Relaxed structures: Pm-3m LaB6(111) on Cmc21 Al4CO4(110)

3 cells of LaB6(111) on 2 of Al4CO4(110), with [11-2] along [1-10]; the film is strained by +3.1% and +0.9% in the plane and −1.2% along its normal. The learned potential PET-MAD placed the film on the substrate, for up to three pairs of terminations. DFT then relaxed up to 6 Å on each side of the interface, with the rest of the substrate held and the rest of the film rigid, and the same atoms of each slab alone.

The interface (64 Al, 90 B, 16 C, 15 La and 64 O atoms), relaxed in r2SCAN+rVV10:
249
Lattice="-10.2521 0 0 -5.126 -9.0732 0 0 0 44.8" pbc="T T F"
O -9.778 -6.268 6.897
O -4.652 -6.268 6.897
Al -10.988 -7.149 7.72
Al -5.862 -7.149 7.72
Al -8.719 -5.441 7.921
Al -3.593 -5.441 7.921
O -10.612 -8.732 8.184
O -5.486 -8.732 8.184
C -12.26 -6.107 8.709
C -7.134 -6.107 8.709
O -9.672 -4.179 8.752
O -4.546 -4.179 8.752
O -7.185 -3.065 8.851
O -2.059 -3.065 8.851
Al -11.382 -4.448 9.325
Al -6.256 -4.448 9.325
Al -8.778 -2.738 9.298
Al -3.652 -2.738 9.298
Al -5.348 -0.024 9.86
Al -0.222 -0.024 9.86
Al -12.91 -7.204 10.149
Al -7.784 -7.204 10.149
O -12.122 -8.768 10.535
O -6.996 -8.768 10.535
O -9.516 -7.676 10.557
O -4.39 -7.676 10.557
C -9.52 -1.584 10.565
C -4.394 -1.584 10.565
O -11.156 -4.259 11.118
O -6.03 -4.259 11.118
Al -8.077 -0.731 11.534
Al -2.951 -0.731 11.534
O -12.916 -6.348 11.724
O -7.79 -6.348 11.724
Al -10.602 -2.643 11.707
Al -5.476 -2.643 11.707
Al -9.272 -7.18 12.307
Al -4.146 -7.18 12.307
O -6.955 -1.83 12.3
O -1.829 -1.83 12.3
Al -11.774 -5.276 12.491
Al -6.648 -5.276 12.491
O -13.774 -8.774 12.917
O -8.648 -8.774 12.917
C -10.342 -6.13 13.469
C -5.216 -6.13 13.469
O -7.719 -4.238 13.543
O -2.593 -4.238 13.543
O -10.336 -3.131 13.473
O -5.21 -3.131 13.473
Al -6.938 -2.641 13.889
Al -1.812 -2.641 13.889
Al -9.399 -4.546 14.105
Al -4.273 -4.546 14.105
Al -8.539 -0.009 14.685
Al -3.413 -0.009 14.685
Al -10.999 -7.178 14.9
Al -5.873 -7.178 14.9
O -10.218 -8.774 15.246
O -5.092 -8.774 15.246
O -12.728 -7.668 15.317
O -7.602 -7.668 15.317
C -7.595 -1.593 15.321
C -2.469 -1.593 15.321
O -9.29 -4.238 15.872
O -4.163 -4.238 15.872
Al -6.161 -0.736 16.288
Al -1.035 -0.736 16.288
O -10.983 -6.365 16.493
O -5.857 -6.365 16.493
Al -8.676 -2.641 16.467
Al -3.55 -2.641 16.467
O -10.159 -1.828 17.049
O -5.033 -1.828 17.049
Al -12.466 -7.178 17.075
Al -7.34 -7.178 17.075
Al -9.855 -5.273 17.254
Al -4.729 -5.273 17.254
O -11.852 -8.774 17.669
O -6.727 -8.774 17.669
C -13.547 -6.13 18.221
C -8.421 -6.13 18.221
O -8.414 -3.131 18.225
O -3.288 -3.131 18.225
O -10.924 -4.238 18.296
O -5.798 -4.238 18.296
Al -10.142 -2.641 18.641
Al -5.016 -2.641 18.641
Al -12.603 -4.546 18.857
Al -7.477 -4.546 18.857
Al -6.617 -0.009 19.437
Al -1.491 -0.009 19.437
Al -14.204 -7.178 19.653
Al -9.078 -7.178 19.653
O -13.423 -8.774 19.998
O -8.297 -8.774 19.998
O -10.806 -7.668 20.069
O -5.68 -7.668 20.069
C -10.8 -1.593 20.073
C -5.674 -1.593 20.073
O -12.445 -4.273 20.613
O -7.374 -4.236 20.634
Al -4.239 -0.739 21.03
Al -9.38 -0.741 21.059
O -9.059 -6.341 21.242
Al -1.579 -2.677 21.212
Al -6.747 -2.643 21.238
O -3.923 -6.422 21.272
O -3.074 -1.847 21.702
Al -10.536 -7.152 21.814
O -8.227 -1.804 21.836
Al -5.427 -7.202 21.855
Al -13.06 -5.278 21.98
Al -7.941 -5.249 22.039
O -9.978 -8.76 22.378
O -15.197 -8.843 22.463
O -3.898 -4.219 22.907
C -11.627 -6.113 22.979
C -6.505 -6.133 23.014
O -11.612 -3.163 22.992
O -6.508 -3.173 22.985
O -9.017 -4.231 23.102
Al -3.107 -2.655 23.279
Al -8.203 -2.642 23.417
Al -10.685 -4.582 23.721
Al -5.502 -4.566 23.669
Al -9.796 -8.954 24.155
Al -12.414 -7.298 24.175
Al -14.957 -9.013 24.268
Al -7.253 -7.228 24.339
O -14.009 -7.604 24.622
C -3.761 -1.507 24.594
O -8.86 -7.586 24.721
O -11.489 -8.676 24.766
C -8.887 -1.571 24.857
O -6.345 -8.606 25.117
O -5.156 -4.262 25.327
O -10.567 -4.38 25.508
Al -2.373 -0.862 25.651
Al -7.39 -0.713 25.738
Al -4.688 -2.674 25.777
Al -9.926 -2.783 25.897
O -6.214 -1.891 26.232
O -1.198 -2.011 26.258
B -1.847 -2.206 27.62
B -13.638 -9.045 27.812
B -12.208 -8.224 27.777
B -13.615 -7.394 27.833
B -3.395 -2.989 27.813
B -3.37 -1.34 27.768
B -8.471 -6.047 27.862
La -11.334 -5.233 27.938
B -7.069 -5.221 27.883
B -8.491 -4.413 27.88
La -6.228 -8.075 28.228
La -6.318 -2.333 28.387
B -10.726 -8.25 28.548
B -9.213 -7.372 28.553
B -4.058 -6.082 28.594
B -5.575 -5.203 28.606
B -4.052 -4.287 28.628
B -9.228 -3.063 28.563
B -9.217 -1.283 28.605
B -4.094 -0.082 28.585
B -10.775 -2.189 28.689
B -8.684 -8.25 30.012
B -10.229 -7.351 30.021
B -3.529 -5.207 30.045
B -5.112 -0.056 30.049
B -5.068 -6.11 30.063
B -5.076 -4.338 30.097
B -10.21 -3.093 30.061
B -8.689 -2.189 30.06
B -10.208 -1.29 30.071
La -2.88 -2.207 30.512
La -13.089 -8.254 30.605
La -7.977 -5.23 30.63
B -7.302 -8.233 30.99
B -5.753 -7.344 30.995
B -10.883 -6.114 30.977
B -12.412 -5.214 30.995
B -10.879 -4.334 30.984
B -5.752 -3.101 31.048
B -7.305 -2.192 31.038
B -5.765 -1.298 31.016
B -0.63 -0.059 31.001
B -5.244 -8.248 32.436
B -6.78 -7.344 32.439
B -11.903 -6.114 32.431
B -10.364 -5.229 32.427
B -11.895 -4.322 32.433
B -1.662 -0.062 32.434
B -6.784 -3.084 32.468
B -5.242 -2.193 32.457
B -6.778 -1.299 32.464
La -9.67 -8.241 32.924
La -4.544 -5.217 32.924
La -9.67 -2.193 32.924
B -14.109 -8.254 33.392
B -12.587 -7.339 33.388
B -7.441 -6.108 33.388
B -8.983 -5.229 33.392
B -7.461 -4.314 33.388
B -2.314 -3.084 33.388
B -3.857 -2.205 33.392
B -2.335 -1.29 33.388
B -7.441 -0.059 33.388
B -12.06 -8.243 34.829
B -13.597 -7.348 34.832
B -8.469 -6.117 34.831
B -6.934 -5.219 34.829
B -8.471 -4.324 34.832
B -3.343 -3.092 34.831
B -1.808 -2.195 34.829
B -3.345 -1.3 34.832
B -8.469 -0.068 34.831
La -6.255 -8.233 35.213
La -11.381 -5.209 35.213
La -6.255 -2.185 35.213
B -10.665 -8.243 35.792
B -9.154 -7.363 35.783
B -4.027 -6.103 35.784
B -5.539 -5.218 35.792
B -4.028 -4.338 35.783
B -9.153 -3.079 35.784
B -10.664 -2.194 35.792
B -9.154 -1.314 35.783
B -4.027 -0.054 35.784
B -8.644 -8.244 37.259
B -10.153 -7.367 37.268
B -5.023 -6.098 37.271
B -3.518 -5.22 37.259
B -5.027 -4.342 37.268
B -10.149 -3.074 37.271
B -8.644 -2.195 37.259
B -10.153 -1.318 37.268
B -5.023 -0.049 37.271
La -13.069 -8.241 37.556
La -7.944 -5.217 37.556
La -2.817 -2.192 37.556
B -5.745 -9.059 37.949
B -7.148 -8.242 37.948
B -10.871 -6.034 37.949
B -12.274 -5.217 37.948
B -5.745 -3.01 37.949
B -7.148 -2.193 37.948
B -5.743 -7.431 37.951
B -10.869 -4.407 37.951
B -5.742 -1.382 37.951

The strained slab of Pm-3m LaB6(111) alone (90 B and 15 La atoms), relaxed in r2SCAN+rVV10:
105
Lattice="-10.2521 0 0 -5.126 -9.0732 0 0 0 24" pbc="T T F"
B -12.199 -8.261 6.952
B -13.609 -7.442 6.968
B -8.485 -6.048 6.951
B -7.073 -5.236 6.952
B -8.483 -4.417 6.968
B -3.359 -3.024 6.951
B -1.947 -2.212 6.952
B -3.357 -1.393 6.968
B -8.485 0 6.951
La -6.273 -8.246 7.368
La -11.399 -5.222 7.368
La -6.273 -2.197 7.368
B -10.717 -8.254 7.679
B -9.2 -7.37 7.665
B -4.066 -6.119 7.685
B -5.591 -5.229 7.679
B -4.074 -4.345 7.665
B -9.193 -3.095 7.685
B -10.717 -2.205 7.679
B -9.2 -1.321 7.665
B -4.066 -0.07 7.685
B -8.673 -8.243 9.131
B -10.206 -7.357 9.14
B -5.081 -6.118 9.141
B -3.547 -5.219 9.131
B -5.08 -4.333 9.14
B -10.207 -3.094 9.141
B -8.673 -2.195 9.131
B -10.206 -1.308 9.14
B -5.081 -0.069 9.142
La -13.094 -8.258 9.709
La -7.967 -5.234 9.709
La -2.841 -2.209 9.709
B -7.292 -8.244 10.091
B -5.75 -7.352 10.088
B -10.878 -6.123 10.086
B -12.418 -5.22 10.091
B -10.877 -4.328 10.088
B -5.752 -3.099 10.086
B -7.292 -2.195 10.091
B -5.751 -1.303 10.088
B -0.626 -0.074 10.086
B -5.236 -8.255 11.525
B -6.767 -7.354 11.534
B -11.903 -6.118 11.53
B -10.362 -5.23 11.525
B -11.893 -4.33 11.534
B -6.777 -3.094 11.53
B -5.236 -2.206 11.525
B -6.767 -1.305 11.534
B -1.651 -0.069 11.53
La -9.666 -8.249 12.013
La -4.54 -5.224 12.013
La -9.666 -2.2 12.013
B -14.104 -8.261 12.481
B -12.583 -7.346 12.477
B -7.436 -6.115 12.476
B -8.978 -5.237 12.481
B -7.457 -4.322 12.477
B -2.31 -3.091 12.476
B -3.852 -2.212 12.481
B -2.331 -1.297 12.477
B -7.436 -0.067 12.476
B -12.056 -8.251 13.918
B -13.592 -7.356 13.921
B -8.464 -6.124 13.92
B -6.93 -5.226 13.918
B -8.466 -4.331 13.921
B -3.338 -3.1 13.92
B -1.804 -2.202 13.918
B -3.34 -1.307 13.921
B -8.464 -0.075 13.92
La -6.25 -8.241 14.302
La -11.376 -5.216 14.302
La -6.25 -2.192 14.302
B -10.66 -8.25 14.881
B -9.149 -7.37 14.872
B -4.023 -6.11 14.873
B -5.534 -5.226 14.881
B -4.023 -4.346 14.872
B -9.149 -3.086 14.873
B -10.66 -2.201 14.881
B -9.149 -1.321 14.872
B -4.023 -0.061 14.873
B -8.639 -8.252 16.348
B -3.513 -5.227 16.348
B -8.639 -2.203 16.348
B -10.148 -7.374 16.357
B -5.018 -6.105 16.36
B -5.022 -4.35 16.357
B -10.144 -3.081 16.36
B -10.148 -1.325 16.357
B -5.018 -0.057 16.36
La -13.065 -8.248 16.645
La -7.939 -5.224 16.645
La -2.813 -2.2 16.645
B -5.74 -9.066 17.037
B -7.144 -8.249 17.037
B -5.738 -7.438 17.04
B -10.866 -6.041 17.037
B -12.27 -5.225 17.037
B -10.864 -4.414 17.04
B -5.74 -3.017 17.037
B -7.144 -2.2 17.037
B -5.738 -1.39 17.04
